Relaxed surfaces of MgZn3Ga2 (Immm)

Miller indices refer to the conventional cell with roughly a = 4.1 Å, b = 8.2 Å, c = 12.7 Å. A slab's termination, or an adsorbate's site, needn't be the most stable one. Unless it was free, the lattice is the bulk crystal's, which may come from another functional.

A (121) slab with Mg3Zn15 beyond the crystal's formula (26 Ga, 16 Mg and 54 Zn atoms), relaxed in r2SCAN:
96
Lattice="9.5945 0 0 -2.2012 15.1783 0 0 0 24.3917" pbc="T T F"
Ga -0.053 7.989 7.322
Zn 1.093 0.392 7.625
Mg 3.776 0.372 7.605
Mg 2.658 7.96 7.594
Zn 5.3 9.731 7.631
Zn 6.375 2.116 7.659
Zn 0.671 5.646 7.814
Zn -0.39 13.223 7.839
Zn 8.328 3.868 7.854
Zn 7.245 11.474 7.858
Zn 7.726 6.345 7.959
Ga 4.19 3.071 8.094
Ga 3.106 10.641 8.118
Zn 6.639 13.942 8.098
Mg 1.453 3.012 8.186
Mg 0.359 10.561 8.181
Zn 3.251 5.352 8.339
Zn 2.168 12.929 8.322
Zn 7.514 8.917 8.445
Zn 8.593 1.345 8.476
Ga 5.267 7.2 8.49
Ga 4.176 14.78 8.497
Zn 6.022 4.672 8.775
Zn 4.915 12.244 8.785
Zn 0.359 7.48 9.937
Ga 3.436 1.65 10.114
Ga 2.254 9.205 10.082
Zn -0.546 15.059 10.196
Zn 8.987 3.262 10.319
Zn 7.884 10.833 10.309
Ga 1.368 5.082 10.356
Ga 0.285 12.615 10.361
Mg 6.31 1.777 10.543
Zn 3.305 6.953 10.492
Mg 5.168 9.378 10.504
Zn 2.237 14.531 10.481
Mg 4.125 4.216 11.102
Zn 5.857 6.678 11.109
Mg 3.028 11.783 11.089
Zn 4.777 14.249 11.118
Ga 6.993 4.425 11.244
Ga 5.9 12.007 11.25
Ga 9.054 0.797 11.262
Ga 7.915 8.405 11.278
Zn 1.56 2.558 11.468
Zn 0.448 10.126 11.49
Zn -0.65 6.021 11.795
Zn -1.747 13.558 11.846
Zn 2.946 8.981 12.545
Zn 4.05 1.34 12.597
Zn 1.841 4.803 12.924
Zn 0.752 12.413 12.902
Ga 6.002 2.936 13.147
Ga 3.941 6.564 13.13
Ga 4.894 10.532 13.142
Ga 2.878 14.135 13.114
Zn 7.139 0.683 13.282
Mg 8.87 3.145 13.29
Zn 6.017 8.29 13.274
Mg 7.766 10.757 13.302
Mg 6.685 5.584 13.849
Zn 0.095 0.408 13.9
Zn -1.038 8.008 13.91
Mg 5.626 13.161 13.887
Ga 2.032 2.279 14.035
Ga 0.914 9.924 14.031
Zn 4.008 4.099 14.073
Zn 2.91 11.707 14.083
Zn 1.745 7.48 14.195
Ga -0.035 5.711 14.278
Ga -1.055 13.334 14.31
Zn 0.84 15.059 14.455
Zn 6.973 2.689 15.617
Zn 5.879 10.295 15.607
Ga 7.728 0.161 15.901
Zn 4.402 6.016 15.916
Ga 6.618 7.759 15.894
Zn 3.28 13.622 15.946
Zn 0.15 2.008 16.053
Zn -0.968 9.61 16.07
Mg 1.948 4.349 16.205
Mg 0.84 11.978 16.211
Ga 8.805 4.29 16.298
Zn 4.155 8.597 16.294
Ga 7.688 11.898 16.274
Zn 5.269 1.016 16.433
Zn 4.667 3.493 16.538
Zn 3.549 11.065 16.534
Zn 2.73 1.715 16.578
Zn 1.59 9.317 16.553
Zn 6.62 5.245 16.732
Mg -0.376 6.989 16.787
Zn 2.308 6.969 16.766
Zn 5.493 12.808 16.761
Mg -1.458 14.579 16.798
Ga 1.252 14.55 17.07

A (121) slab with Mg3Zn15 beyond the crystal's formula (26 Ga, 16 Mg and 54 Zn atoms), relaxed in r2SCAN:
96
Lattice="9.5945 0 0 -2.2012 15.1783 0 0 0 24.3917" pbc="T T F"
Zn 1.061 0.38 7.524
Mg 3.748 0.376 7.6
Zn 6.415 2.137 7.588
Mg 2.672 7.947 7.558
Zn -0.019 7.972 7.567
Zn 5.274 9.696 7.645
Ga 8.373 3.851 7.66
Zn 0.72 5.629 7.779
Zn -0.418 13.232 7.835
Zn 7.225 11.463 7.858
Ga 3.08 10.653 8.011
Ga 4.225 3.046 8.119
Mg 0.347 10.58 8.142
Zn 6.632 13.922 8.082
Mg 1.478 2.971 8.162
Zn 7.748 6.365 8.162
Zn 3.272 5.331 8.339
Zn 2.156 12.931 8.324
Zn 8.602 1.305 8.511
Ga 5.261 7.182 8.501
Zn 7.505 8.947 8.469
Ga 4.169 14.781 8.502
Zn 6.039 4.645 8.811
Zn 4.902 12.227 8.785
Ga 2.314 9.245 10.047
Ga 3.402 1.632 10.112
Zn 0.519 7.471 10.141
Zn -0.628 15.064 10.099
Zn 8.969 3.28 10.239
Ga 1.399 5.036 10.345
Zn 7.903 10.852 10.326
Ga 0.287 12.64 10.343
Mg 6.29 1.792 10.49
Zn 3.327 6.954 10.484
Mg 5.206 9.371 10.525
Zn 2.23 14.536 10.495
Mg 4.122 4.199 11.139
Zn 5.87 6.663 11.107
Mg 3.029 11.798 11.099
Zn 4.762 14.265 11.13
Ga 7.943 8.386 11.243
Ga 5.902 12.019 11.244
Ga 9.039 0.806 11.278
Ga 6.997 4.419 11.265
Zn 1.531 2.548 11.463
Zn 0.476 10.114 11.485
Zn -0.644 5.956 11.812
Zn -1.729 13.569 11.853
Zn 2.928 8.97 12.538
Zn 4.045 1.405 12.58
Zn 1.869 4.813 12.929
Zn 0.723 12.426 12.907
Ga 5.998 2.942 13.126
Ga 3.956 6.555 13.114
Ga 4.892 10.52 13.148
Ga 2.851 14.153 13.149
Zn 7.125 0.697 13.284
Mg 8.873 3.162 13.253
Zn 6.032 8.274 13.262
Mg 7.765 10.741 13.292
Zn 0.074 0.407 13.908
Mg 6.706 5.569 13.902
Zn -1.031 8.003 13.897
Mg 5.588 13.168 13.867
Ga 2.002 2.324 14.046
Ga 0.913 9.9 14.048
Zn 2.891 11.687 14.066
Zn 4.026 4.081 14.153
Ga -0.001 5.729 14.28
Zn 1.828 7.475 14.293
Ga -1.115 13.295 14.345
Zn 0.68 15.069 14.251
Zn 6.956 2.716 15.581
Zn 5.892 10.313 15.607
Ga 7.734 0.179 15.891
Zn 4.393 6.056 15.881
Ga 6.625 7.758 15.889
Zn 3.289 13.592 15.923
Zn 0.129 2.03 16.053
Zn -0.956 9.608 16.068
Zn 5.247 0.996 16.23
Mg 1.923 4.39 16.23
Mg 0.853 11.96 16.25
Ga 8.77 4.315 16.273
Zn 4.162 8.617 16.31
Ga 7.714 11.886 16.38
Zn 3.569 11.076 16.533
Zn 2.681 1.731 16.613
Zn 1.617 9.307 16.557
Ga 4.622 3.51 16.732
Zn 5.519 12.843 16.746
Zn 6.58 5.224 16.803
Mg -0.347 6.985 16.792
Mg -1.473 14.592 16.834
Zn 1.219 14.567 16.825
Zn 2.339 6.981 16.868

A (121) slab (16 Ga, 8 Mg and 24 Zn atoms), relaxed in r2SCAN+rVV10:
48
Lattice="7.6361 0 0 1.3786 9.4541 0 0 0 24.3447" pbc="T T F"
Ga 7.425 1.067 7.073
Mg 7.837 3.74 7.636
Zn 6.514 6.668 7.557
Ga 5.131 8.813 7.578
Zn 2.222 1.508 7.744
Zn 2.541 8.552 7.864
Mg 4.999 1.914 8.214
Zn 2.876 3.995 8.344
Ga 5.276 4.671 8.277
Ga 1.359 6.236 8.441
Zn 7.662 8.741 8.49
Zn 3.936 6.716 8.838
Zn 0.277 1.275 9.75
Ga 6.606 3.491 10.156
Zn 5.662 9.301 10.156
Ga 2.788 2.071 10.342
Mg 6.775 6.424 10.433
Zn 1.315 4.287 10.492
Mg 4.129 4.656 11.112
Zn 1.902 6.77 11.06
Ga 4.274 7.565 11.291
Ga 8.055 8.992 11.307
Zn 5.282 1.847 11.432
Zn 1.527 0.247 11.749
Zn 6.969 4.164 12.595
Zn 3.214 2.564 12.912
Ga 1.82 4.873 13.037
Ga 5.601 6.3 13.054
Mg 5.746 9.21 13.232
Zn 7.973 7.095 13.284
Zn 7.181 0.124 13.853
Mg 3.1 7.441 13.911
Ga 5.708 2.34 14.002
Ga 1.89 0.92 14.189
Zn 4.213 4.564 14.189
Zn 0.584 3.136 14.594
Zn 5.939 7.15 15.507
Zn 2.213 5.124 15.855
Ga 8.516 7.629 15.904
Zn 5.62 0.416 16
Mg 3.497 2.497 16.131
Ga 4.598 9.194 16.068
Zn 7.334 5.314 16.481
Zn 6.275 2.903 16.601
Mg 0.659 0.671 16.709
Ga 4.743 5.052 16.767
Zn 3.361 7.198 16.787
Ga 1.071 3.344 17.271

A (114) slab (20 Ga, 10 Mg and 30 Zn atoms), relaxed in r2SCAN+rVV10:
60
Lattice="8.8927 0 0 0.7386 9.5255 0 0 0 25.8865" pbc="T T F"
Ga 2.92 6.421 7.741
Ga 1.483 2.344 7.8
Zn 7.476 6.014 8.013
Zn 7.315 8.655 7.971
Mg 3.191 9.243 8.07
Zn 8.402 0.819 8.208
Zn 8.011 3.497 8.194
Mg 5.139 4.427 8.309
Ga 5.25 7.256 8.296
Zn 0.714 7.487 8.267
Ga 6.05 1.634 8.734
Zn 3.656 2.185 9.158
Zn 2.315 4.451 9.159
Ga 8.83 5.376 10.07
Zn 5.72 9.022 10.16
Ga 1.302 9.142 10.192
Zn 6.173 6.175 10.543
Mg 0.68 2.515 10.576
Zn 6.733 3.566 10.579
Mg 3.365 7.148 10.609
Ga 2.8 0.529 10.887
Zn 7.177 0.441 10.983
Ga 4.228 4.22 11.078
Zn 9.314 7.344 11.688
Zn 1.865 5.066 11.857
Ga 6.811 8.002 12.39
Zn 3.165 2.305 12.615
Ga 7.587 2.357 12.585
Mg 7.74 5.243 12.877
Zn 4.852 6.175 12.882
Mg 0.776 0.364 13.009
Zn 4.403 8.958 13.004
Ga 0.929 3.25 13.301
Zn 5.351 3.302 13.272
Ga 2.444 7.13 13.497
Zn 6.651 0.541 14.03
Zn 8.833 7.789 14.198
Ga 4.288 1.387 14.808
Zn 1.339 5.166 14.904
Ga 5.716 5.078 15
Zn 1.783 2.041 15.308
Mg 7.836 3.092 15.31
Mg 5.889 7.985 15.278
Zn 3.082 8.957 15.343
Ga 7.952 5.99 15.694
Zn 3.534 6.11 15.726
Ga 8.578 0.231 15.816
Zn 6.201 1.156 16.727
Zn 4.86 3.422 16.728
Ga 2.466 3.973 17.152
Mg 3.377 1.18 17.578
Zn 8.54 7.645 17.62
Ga 4.004 7.876 17.59
Zn 0.505 2.11 17.692
Zn 9.007 4.788 17.679
Mg 6.064 5.889 17.816
Zn 1.939 6.477 17.916
Zn 1.778 9.118 17.874
Ga 7.033 3.263 18.087
Ga 6.334 8.711 18.145

A (011) slab (8 Ga, 4 Mg and 12 Zn atoms), relaxed in r2SCAN+rVV10:
24
Lattice="4.0603 0 0 2.0301 7.3613 0 0 0 26.3869" pbc="T T F"
Ga 4.057 2.508 7.301
Mg 2.029 4.402 7.455
Zn 4.059 0.11 8.055
Ga 4.059 6.1 8.5
Zn 2.029 1.722 8.733
Zn 4.056 3.671 9.659
Zn 2.024 5.459 10.15
Zn 2.032 0.194 10.796
Ga 2.027 2.905 11.128
Ga 2.031 6.928 12.173
Mg 4.059 4.855 12.301
Zn 4.059 2.007 12.525
Zn 2.032 3.071 13.862
Mg 2.032 0.222 14.086
Ga 2.029 5.511 14.214
Ga 4.063 2.172 15.259
Zn 4.058 4.884 15.591
Zn 2.036 6.979 16.237
Zn 2.034 1.407 16.728
Zn 4.061 3.355 17.654
Ga 4.062 6.339 17.887
Zn 2.031 4.968 18.332
Mg 4.062 0.676 18.932
Ga 2.034 2.57 19.086

A (123) slab (20 Ga, 10 Mg and 30 Zn atoms), relaxed in r2SCAN+rVV10:
60
Lattice="7.6361 0 0 -1.9396 11.1703 0 0 0 25.1402" pbc="T T F"
Ga 1.94 8.615 6.956
Ga 6.118 4.367 7.628
Mg 0.781 6.126 7.629
Zn 6.569 1.921 7.817
Zn 1.447 10.888 7.759
Zn 5.731 6.843 7.946
Zn -0.418 8.931 7.878
Ga 1.018 0.451 7.994
Zn 1.119 3.247 7.959
Mg 4.477 9.671 7.97
Zn 3.332 4.582 8.244
Ga 3.295 7.107 8.409
Ga 5.085 0.629 9.345
Zn 4.9 3.163 9.684
Zn -0.121 4.68 9.968
Mg 1.89 9.089 9.993
Zn 2.686 0.87 10.128
Ga -0.458 7.302 10.189
Zn -0.855 9.956 10.296
Ga 2.335 3.494 10.41
Mg -0.023 1.653 10.503
Zn 2.064 6.144 10.457
Zn 4.569 7.638 10.598
Ga 4.367 10.188 10.858
Ga 6.146 3.755 11.844
Mg 4.929 1.14 12.274
Zn 5.905 6.252 12.263
Zn 0.954 7.751 12.338
Ga 0.679 10.431 12.403
Zn 2.189 1.874 12.575
Zn 3.77 4.038 12.565
Ga 3.34 6.651 12.737
Zn 3.065 9.332 12.802
Mg 1.03 4.772 12.866
Zn 5.749 10.83 12.877
Ga -0.188 2.157 13.296
Ga -0.348 6.894 14.282
Zn -0.55 9.445 14.543
Mg 5.981 4.259 14.637
Ga 3.623 2.418 14.73
Zn 1.955 10.939 14.683
Zn 4.873 7.126 14.844
Zn 3.273 5.042 15.012
Ga 4.476 9.78 14.951
Mg 2.129 7.994 15.147
Zn 6.079 1.232 15.172
Zn 1.058 2.749 15.457
Ga 0.873 5.283 15.795
Ga 0.724 9.976 16.731
Zn 2.626 1.33 16.896
Ga 4.941 5.461 17.147
Zn 4.84 2.665 17.181
Mg -0.458 7.411 17.171
Zn -1.713 10.239 17.194
Zn -0.61 3.991 17.323
Zn 4.436 8.152 17.262
Zn 2.572 6.195 17.381
Ga -0.16 1.545 17.512
Mg 3.238 10.956 17.512
Ga 2.079 8.468 18.184

A (012) slab (20 Ga, 10 Mg and 30 Zn atoms), relaxed in r2SCAN+rVV10:
60
Lattice="4.0603 0 0 0 20.113 0 0 0 27.3929" pbc="T T F"
Ga 0 20.071 8.025
Zn 2.03 13.408 8.303
Zn 0 17.566 8.501
Zn 0 9.636 8.598
Ga 2.03 16.118 8.747
Mg 2.03 1.676 8.894
Ga 2.03 8.27 8.862
Ga 0 12.061 8.904
Mg 0 6.269 8.991
Zn 0 14.726 9.027
Zn 2.03 18.957 9.427
Zn 2.03 4.312 10.003
Zn 2.03 10.615 10.157
Ga 0 2.948 10.528
Zn 0 0.321 10.694
Ga 2.03 6.655 10.85
Mg 2.03 13.415 11.067
Zn 2.03 17.06 11.215
Mg 0 8.58 11.307
Ga 0 15.571 11.486
Zn 0 11.394 11.652
Zn 0 5.522 11.844
Zn 2.03 1.92 11.934
Ga 2.03 19.421 12.064
Zn 0 17.793 12.87
Ga 2.03 10.131 12.956
Ga 0 13.521 12.996
Zn 0 3.447 13.194
Zn 2.03 7.312 13.256
Mg 0 0.541 13.709
Mg 2.03 15.509 13.684
Zn 0 8.738 14.137
Zn 2.03 12.602 14.199
Ga 2.03 2.529 14.397
Ga 0 5.918 14.437
Zn 2.03 18.369 14.522
Ga 0 16.741 15.329
Zn 2.03 10.528 15.549
Zn 0 14.129 15.459
Zn 2.03 4.655 15.741
Ga 2.03 0.479 15.907
Mg 2.03 7.469 16.086
Zn 0 19.103 16.178
Mg 0 2.635 16.325
Ga 0 9.395 16.543
Zn 2.03 15.728 16.699
Ga 2.03 13.102 16.865
Zn 0 5.434 17.236
Zn 0 11.737 17.39
Zn 0 17.206 17.966
Zn 2.03 1.324 18.366
Mg 2.03 9.781 18.402
Ga 2.03 3.989 18.489
Ga 0 7.78 18.531
Mg 0 14.373 18.498
Ga 0 20.044 18.646
Zn 2.03 6.414 18.795
Zn 2.03 18.597 18.892
Zn 0 2.641 19.09
Ga 2.03 16.092 19.368

A (012) slab (32 Ga, 16 Mg and 48 Zn atoms), relaxed in r2SCAN+rVV10:
96
Lattice="4.0603 0 0 0 20.113 0 0 0 34.7189" pbc="T T F"
Ga 0 19.89 8.036
Zn 2.03 13.275 8.411
Zn 0 17.413 8.479
Zn 0 9.589 8.597
Ga 2.03 8.23 8.817
Mg 2.03 1.533 8.865
Mg 0 6.233 8.928
Ga 2.03 16.009 8.94
Ga 0 11.987 9.087
Zn 0 14.619 9.072
Zn 2.03 18.81 9.46
Zn 2.03 4.247 9.896
Zn 2.03 10.564 10.217
Ga 0 2.908 10.429
Zn 0 0.238 10.669
Ga 2.03 6.584 10.788
Mg 2.03 13.408 11.166
Mg 0 8.514 11.281
Zn 2.03 17.013 11.356
Ga 0 15.545 11.549
Zn 0 5.441 11.747
Zn 2.03 1.87 11.821
Zn 0 11.357 11.839
Ga 2.03 19.385 12.074
Ga 2.03 9.971 12.924
Zn 0 17.763 12.956
Zn 0 3.406 13.128
Ga 0 13.554 13.105
Zn 2.03 7.258 13.205
Mg 0 0.485 13.717
Mg 2.03 15.521 13.769
Zn 2.03 12.4 14.048
Zn 0 8.697 14.147
Ga 2.03 2.481 14.26
Ga 0 5.882 14.315
Zn 2.03 18.38 14.595
Zn 2.03 4.602 15.493
Zn 2.03 10.411 15.544
Zn 0 14.221 15.514
Ga 0 16.942 15.528
Ga 2.03 0.497 15.764
Mg 2.03 7.36 16.076
Mg 0 2.48 16.317
Ga 0 9.343 16.572
Ga 2.03 12.875 16.634
Zn 2.03 15.596 16.564
Zn 0 19.401 16.582
Zn 0 5.237 16.996
Zn 0 11.533 17.722
Ga 2.03 3.895 18.085
Ga 0 7.427 18.147
Zn 0 17.482 18.137
Zn 2.03 1.174 18.154
Mg 0 14.29 18.402
Mg 2.03 9.41 18.643
Ga 2.03 16.272 18.955
Zn 0 2.548 19.205
Zn 2.03 6.358 19.175
Zn 2.03 12.167 19.226
Ga 0 19.94 19.191
Zn 2.03 18.503 20.124
Ga 0 10.888 20.404
Ga 2.03 14.289 20.459
Zn 0 8.073 20.572
Zn 2.03 4.37 20.671
Mg 2.03 1.249 20.949
Mg 0 16.284 21.002
Zn 2.03 9.512 21.514
Ga 0 3.216 21.613
Zn 0 13.364 21.59
Ga 2.03 6.799 21.795
Zn 0 19.12 21.763
Ga 2.03 17.497 22.645
Zn 0 5.412 22.88
Zn 2.03 14.9 22.898
Zn 0 11.328 22.971
Ga 0 1.225 23.17
Mg 0 8.255 23.438
Zn 2.03 19.869 23.363
Mg 2.03 3.362 23.553
Ga 2.03 10.186 23.931
Zn 0 16.532 24.05
Ga 0 13.862 24.29
Zn 2.03 6.206 24.502
Zn 2.03 12.523 24.823
Zn 2.03 18.072 25.259
Zn 0 2.151 25.647
Ga 0 4.783 25.632
Ga 2.03 0.761 25.779
Mg 0 10.536 25.791
Ga 2.03 8.539 25.902
Mg 2.03 15.236 25.854
Zn 0 7.181 26.122
Zn 0 19.47 26.24
Zn 2.03 3.495 26.308
Ga 0 16.993 26.683

A (125) slab (24 Ga, 12 Mg and 36 Zn atoms), relaxed in r2SCAN+rVV10 with the first 28 atoms held:
72
Lattice="9.5541 0 0 1.9008 11.1769 0 0 0 25.4504" pbc="T T F"
Ga 5.289 2.2 10.756
Zn 5.902 4.804 10.82
Zn 3.349 4.097 10.895
Ga 3.962 6.701 10.96
Zn 4.495 9.319 11.118
Ga 9.232 1.084 11.205
Zn 9.918 3.482 11.445
Mg 2.552 1.191 11.492
Zn 1.922 7.929 12.138
Mg 9.287 10.22 12.091
Ga 2.607 10.327 12.378
Zn 7.345 2.093 12.465
Ga 7.877 4.71 12.623
Zn 8.49 7.314 12.688
Zn 5.937 6.607 12.763
Ga 6.551 9.211 12.827
Zn 5.182 0.651 12.985
Ga 2.266 3.594 13.073
Zn 2.952 5.992 13.313
Mg 5.141 3.701 13.359
Mg 0.421 1.553 13.959
Zn 4.51 10.439 14.005
Ga 3.295 1.66 14.245
Zn 9.933 4.602 14.333
Ga 10.466 7.22 14.491
Zn 8.526 9.117 14.63
Zn 11.079 9.824 14.555
Ga 7.238 0.544 14.695
Ga 5.808 7.007 7.467
Zn 10.823 8.756 7.492
Ga 8.628 0.236 7.659
Mg 8.587 7.245 7.72
Zn 6.386 9.332 8.146
Zn 5.871 2.791 8.338
Zn 8.499 2.927 8.291
Mg 4.062 5.101 8.384
Ga 7.009 5.037 8.473
Zn 3.86 8.145 8.621
Zn 3.436 2.311 8.757
Zn 1.681 6.612 8.805
Ga 4.618 10.888 8.824
Zn 0.966 1.545 8.912
Ga 1.382 4.069 8.985
Ga 8.691 9.789 9.061
Zn 7.165 0.986 9.722
Mg 2.051 9.863 9.806
Zn 8.928 5.404 10.168
Mg 6.749 7.564 10.32
Ga 9.617 7.838 10.446
Zn 6.708 10.725 10.557
Zn 7.72 3.196 14.894
Ga 4.811 6.083 15.005
Mg 7.679 6.357 15.13
Zn 5.5 8.517 15.282
Mg 2.822 4.058 15.644
Zn 5.362 1.758 15.728
Ga 5.737 4.132 16.389
Zn 2.007 1.199 16.539
Ga 3.492 9.852 16.465
Ga 9.81 3.033 16.626
Zn 3.193 7.309 16.645
Zn 9.091 0.433 16.693
Zn 1.014 5.776 16.829
Ga 7.419 8.884 16.977
Mg 10.366 8.82 17.067
Zn 8.557 11.13 17.113
Zn 5.928 10.994 17.16
Zn 8.042 4.589 17.304
Mg 5.84 6.676 17.73
Ga 3.899 2.508 17.792
Zn 3.605 5.165 17.958
Ga 8.619 6.914 17.983

A (132) slab (20 Ga, 10 Mg and 30 Zn atoms), relaxed in r2SCAN+rVV10 with the first 24 atoms held:
60
Lattice="7.6361 0 0 0.2991 12.5354 0 0 0 24.8577" pbc="T T F"
Mg 3.273 4.813 10.837
Zn 3.147 9.784 10.778
Ga 4.538 7.527 11.133
Ga 3.123 1.969 11.327
Zn 5.484 2.738 11.327
Zn 7.091 8.236 11.328
Zn 6.031 5.328 11.447
Ga 0.756 6.097 11.448
Zn 4.723 12.365 11.446
Ga 6.977 0.539 11.641
Mg 0.606 3.252 11.938
Zn 1.032 10.817 11.996
Zn 1.768 0.562 12.861
Mg 2.194 8.127 12.92
Ga 3.459 10.84 13.217
Ga 2.043 5.282 13.41
Zn 4.405 6.051 13.411
Zn 6.012 11.549 13.412
Zn 3.344 3.144 13.529
Zn 4.952 8.642 13.53
Ga 7.313 9.411 13.531
Ga 5.897 3.853 13.724
Mg 7.163 6.566 14.021
Zn 7.289 1.595 14.08
Zn 0.23 8.474 7.398
Ga 1.66 6.457 7.536
Ga 5.453 8.764 7.691
Mg 2.756 9.197 7.739
Zn 3.04 4.403 8.016
Zn 6.654 6.455 8.4
Zn 4.098 6.691 8.543
Ga 4.332 11.261 8.705
Mg 4.367 1.546 8.76
Ga 5.482 4.217 8.991
Ga 1.853 2.549 9.116
Zn 0.49 4.619 9.238
Zn 6.717 12.071 9.236
Zn 7.072 2.015 9.316
Ga 0.596 9.914 9.507
Mg 1.939 12.419 9.745
Zn 2.042 7.608 9.979
Zn 5.671 9.9 10.321
Zn 4.765 1.48 14.537
Zn 0.758 3.771 14.879
Mg 1.16 11.495 15.112
Ga 2.204 1.465 15.35
Zn 3.364 9.365 15.542
Zn 2.31 6.76 15.619
Zn 4.018 11.843 15.622
Ga 0.947 8.83 15.742
Ga 4.954 7.162 15.867
Mg 6.069 9.833 16.098
Ga 6.104 0.119 16.152
Zn 6.338 4.688 16.315
Zn 3.782 4.924 16.458
Zn 7.395 6.976 16.841
Mg 7.679 2.183 17.119
Ga 4.983 2.615 17.166
Ga 1.14 4.922 17.322
Zn 2.57 2.906 17.46

A (001) slab (16 Ga, 8 Mg and 24 Zn atoms), relaxed in r2SCAN+rVV10:
48
Lattice="7.9116 0 0 0 8.1205 0 0 0 25.2233" pbc="T T F"
Ga 6.603 2.559 7.077
Ga 1.283 6.628 7.063
Zn 1.107 3.814 7.432
Zn 6.746 7.888 7.415
Zn 0.911 1.242 7.5
Zn 6.968 5.323 7.506
Mg 3.776 2.027 7.574
Mg 4.114 6.11 7.566
Ga 5.379 3.986 9.112
Ga 2.494 8.04 9.123
Ga 5.063 0.01 9.298
Ga 2.814 4.072 9.277
Zn 6.743 1.882 9.709
Zn 1.12 5.935 9.691
Zn 1.357 2.085 9.937
Zn 6.51 6.142 9.951
Mg 4.01 2.048 11.027
Mg 3.856 6.106 11.026
Zn 6.151 4.034 11.624
Zn 1.723 8.103 11.63
Zn 6.112 0.03 11.707
Zn 1.77 4.084 11.693
Ga 7.841 2.034 12.035
Ga 0.047 6.089 12.032
Ga 3.88 0.015 13.107
Ga 3.994 4.069 13.103
Zn 2.153 2.018 13.447
Zn 5.725 6.073 13.432
Zn 5.685 2.069 13.516
Zn 2.201 6.122 13.512
Mg 7.825 4.054 14.113
Mg 0.066 8.118 14.114
Zn 2.568 4.017 15.201
Zn 5.324 8.08 15.192
Zn 2.803 0.164 15.446
Zn 5.093 4.218 15.429
Ga 6.772 6.092 15.841
Ga 1.112 2.029 15.865
Ga 6.458 2.115 16.028
Ga 1.429 6.181 16.019
Zn 4.874 0.783 17.64
Mg 0.15 4.074 17.566
Zn 3.021 4.863 17.633
Mg 7.722 8.111 17.58
Zn 2.821 2.29 17.707
Zn 5.094 6.339 17.727
Ga 5.236 3.546 18.062
Ga 2.645 7.599 18.074

A (013) slab (12 Ga, 6 Mg and 18 Zn atoms), relaxed in r2SCAN+rVV10 with the first 12 atoms held:
36
Lattice="4.0603 0 0 2.0301 13.3931 0 0 0 24.5613" pbc="T T F"
Mg 2.03 11.378 10.827
Zn 4.06 1.148 11.024
Zn 4.06 9.117 11.282
Zn 2.03 4.853 11.665
Ga 4.06 13.239 11.705
Ga 2.03 7.545 12.034
Ga 4.06 3.338 12.527
Zn 4.06 6.03 12.897
Ga 4.06 11.037 12.856
Zn 2.03 1.766 13.28
Zn 2.03 9.735 13.538
Mg 2.03 12.898 13.734
Mg 4.054 4.634 7.319
Ga 2.026 6.78 7.588
Zn 4.058 8.208 7.726
Zn 2.021 2.551 7.969
Ga 4.049 1.206 8.208
Zn 2.02 11.987 8.166
Ga 4.051 10.487 8.709
Ga 2.024 4.758 9.173
Zn 4.048 13.301 9.161
Zn 2.026 8.735 9.508
Zn 4.05 3.421 9.965
Mg 4.058 6.526 10.061
Mg 2.032 4.356 14.5
Zn 2.04 7.462 14.596
Zn 4.064 2.147 15.054
Ga 4.066 6.125 15.389
Zn 4.073 10.975 15.401
Ga 2.039 0.395 15.852
Ga 2.041 9.677 16.354
Zn 2.04 12.289 16.396
Zn 4.07 8.331 16.592
Zn 2.032 2.675 16.836
Ga 4.064 4.103 16.973
Mg 2.037 6.249 17.242

A (130) slab (20 Ga, 10 Mg and 30 Zn atoms), relaxed in r2SCAN+rVV10:
60
Lattice="9.5541 0 0 1.4864 9.4378 0 0 0 25.3782" pbc="T T F"
Ga 9.63 8.499 7.221
Ga 8.078 4.639 7.832
Zn 10.245 6.19 7.941
Zn 6.032 0.061 7.995
Mg 8.34 1.713 8.057
Ga 1.507 1.455 8.242
Zn 7.685 7.042 8.21
Mg 2.69 8.216 8.191
Zn 0.787 3.754 8.939
Zn 3.6 0.276 8.994
Zn 3.292 2.968 9.07
Ga 2.798 5.564 9.276
Ga 5.696 2.01 9.468
Zn 4.801 7.193 9.642
Ga 10.027 8.68 9.955
Zn 7.738 3.506 10.081
Ga 6.78 5.784 10.234
Zn 4.833 4.287 10.477
Mg 7.23 8.527 10.639
Mg 9.531 5.901 10.653
Zn 0.906 0.771 10.767
Zn 7.696 1.277 11.246
Zn 2.423 7.482 11.18
Ga 9.78 3.113 11.642
Ga 4.573 9.074 11.577
Zn 2.259 4.908 11.832
Zn 5.104 1.417 11.954
Zn 9.593 8.276 12.542
Mg 4.793 6.33 12.565
Ga 7.664 6.515 12.579
Zn 2.135 1.749 12.836
Ga 4.064 3.51 12.799
Mg 6.935 3.695 12.813
Zn 6.624 8.608 13.424
Zn 9.469 5.118 13.546
Ga 1.948 6.912 13.736
Ga 7.155 0.951 13.802
Zn 4.033 8.748 14.132
Zn 9.305 2.544 14.198
Zn 10.822 9.254 14.611
Mg 4.498 1.498 14.739
Mg 2.197 4.125 14.725
Zn 6.895 5.738 14.901
Ga 4.948 4.242 15.144
Zn 3.99 6.52 15.297
Ga 1.701 1.346 15.423
Zn 6.927 2.832 15.737
Ga 6.032 8.015 15.91
Ga 8.93 4.461 16.102
Zn 8.436 7.057 16.308
Zn 6.641 0.312 16.384
Zn 1.386 6.272 16.439
Ga 10.221 8.57 17.136
Mg 9.038 1.809 17.188
Zn 4.043 2.983 17.168
Mg 3.388 8.313 17.321
Zn 4.21 0.526 17.384
Zn 1.483 3.836 17.437
Ga 3.65 5.387 17.547
Ga 2.098 1.527 18.157

A (110) slab (12 Ga, 6 Mg and 18 Zn atoms), relaxed in r2SCAN+rVV10:
36
Lattice="7.6361 0 0 -2.4581 7.2296 0 0 0 25.157" pbc="T T F"
Mg 5.984 0.744 7.436
Ga 4.034 5.372 7.887
Zn 5.27 3.301 8.109
Zn 1.62 5.935 8.229
Ga 0.005 4.097 8.842
Ga 3.832 1.345 8.991
Zn 1.302 1.83 9.146
Zn 2.75 3.789 9.429
Ga 5.154 7.044 9.409
Zn -0.12 6.628 9.948
Zn 6.466 2.032 10.085
Mg 5.408 4.655 10.787
Mg 2.741 6.631 10.813
Zn 4.298 2.031 11.546
Zn 0.53 4.662 11.539
Zn 0.311 0.482 11.91
Ga 2.898 4.045 12.001
Ga 0.379 7.227 12.505
Ga -0.897 2.711 12.652
Zn 1.628 2.226 13.247
Ga 4.219 5.892 13.156
Zn 5.278 0.678 13.611
Zn -1.048 5.276 13.618
Mg 4.377 3.307 14.344
Mg 1.71 5.283 14.37
Zn 3.11 0.676 15.072
Zn -0.398 3.309 15.209
Ga 1.964 2.894 15.748
Zn 4.368 6.149 15.728
Zn 0.637 0.878 16.011
Ga 5.744 1.363 16.166
Ga -0.523 5.841 16.315
Zn 5.498 4.002 16.928
Zn 1.848 6.637 17.048
Ga 3.083 4.566 17.27
Mg 3.592 1.964 17.721
